Relaxed structures: Fm-3m Au(111) on P63/mmc La(0001)

7 cells of Au(111) on 4 of La(0001), with [12-3] along [11-20]; the film is strained by −2.5% and −2.5% in the plane and +3.4% along its normal. The learned potential PET-MAD placed the film on the substrate, for up to three pairs of terminations. DFT then relaxed up to 6 Å on each side of the interface, with the rest of the substrate held and the rest of the film rigid, and the same atoms of each slab alone.

The interface (Au35La16), relaxed in r2SCAN+rVV10:
51
Lattice="7.5005 0 0 -3.7503 6.4957 0 0 0 34.56" pbc="T T F"
La 0.004 2.159 6.691
La 3.754 2.159 6.691
La -1.871 5.407 6.691
La 1.879 5.407 6.691
La -1.863 3.236 9.46
La 1.887 3.236 9.46
La -3.738 6.484 9.46
La 0.012 6.484 9.46
La -1.551 5.326 12.525
La 2.229 5.282 12.548
La 4.16 2.026 12.57
La 0.374 2.08 12.561
La 0.231 4.23 15.447
La 4.016 4.21 15.444
La 2.141 0.964 15.465
La 5.894 0.963 15.623
Au 0.789 2.316 17.947
Au -1.58 3.701 17.924
Au 2.118 4.709 17.917
Au -2.991 6.059 17.918
Au -0.245 6.111 17.935
Au 3.527 2.364 17.957
Au 5.898 0.955 18.549
Au -1.633 5.269 20.485
Au 2.664 1.568 20.597
Au 0.511 3.406 20.614
Au 3.173 4.349 20.6
Au 0.041 0.617 20.749
Au 5.313 2.546 20.742
Au 1.007 6.16 20.734
Au 1.599 0.346 23.118
Au 4.278 1.274 23.118
Au -0.544 2.201 23.118
Au 2.135 3.129 23.118
Au 4.814 4.057 23.118
Au -0.008 4.985 23.118
Au 2.671 5.913 23.118
Au 3.208 0.029 25.579
Au 5.886 0.957 25.579
Au 1.065 1.885 25.579
Au 3.743 2.813 25.579
Au -1.078 3.741 25.579
Au 1.6 4.669 25.579
Au -3.221 5.597 25.579
Au -0.005 0.648 28.102
Au 2.674 1.576 28.102
Au 5.353 2.504 28.102
Au 0.531 3.432 28.102
Au 3.21 4.36 28.102
Au -1.612 5.288 28.102
Au 1.067 6.216 28.102

The strained slab of Fm-3m Au(111) alone (Au35), relaxed in r2SCAN+rVV10:
35
Lattice="7.5005 0 0 -3.7503 6.4957 0 0 0 23.04" pbc="T T F"
Au 4.911 0.418 6.582
Au 0.089 1.346 6.583
Au 2.768 2.274 6.583
Au 5.447 3.202 6.582
Au 0.625 4.13 6.583
Au 3.304 5.058 6.582
Au -1.518 5.986 6.582
Au 6.523 0.108 9.086
Au 1.702 1.036 9.085
Au 4.381 1.964 9.086
Au -0.441 2.892 9.085
Au 2.237 3.82 9.085
Au -2.584 4.748 9.085
Au 0.094 5.676 9.086
Au 3.315 0.734 11.524
Au 5.994 1.662 11.524
Au 1.172 2.59 11.524
Au 3.851 3.518 11.524
Au -0.971 4.446 11.524
Au 1.708 5.373 11.524
Au -3.114 6.302 11.524
Au 4.924 0.418 13.985
Au 0.102 1.346 13.985
Au 2.781 2.274 13.985
Au 5.46 3.202 13.985
Au 0.638 4.13 13.985
Au 3.317 5.058 13.985
Au -1.505 5.985 13.985
Au 6.533 0.108 16.508
Au 1.711 1.036 16.508
Au 4.39 1.964 16.508
Au -0.432 2.892 16.508
Au 2.247 3.82 16.508
Au -2.575 4.748 16.508
Au 0.104 5.676 16.508
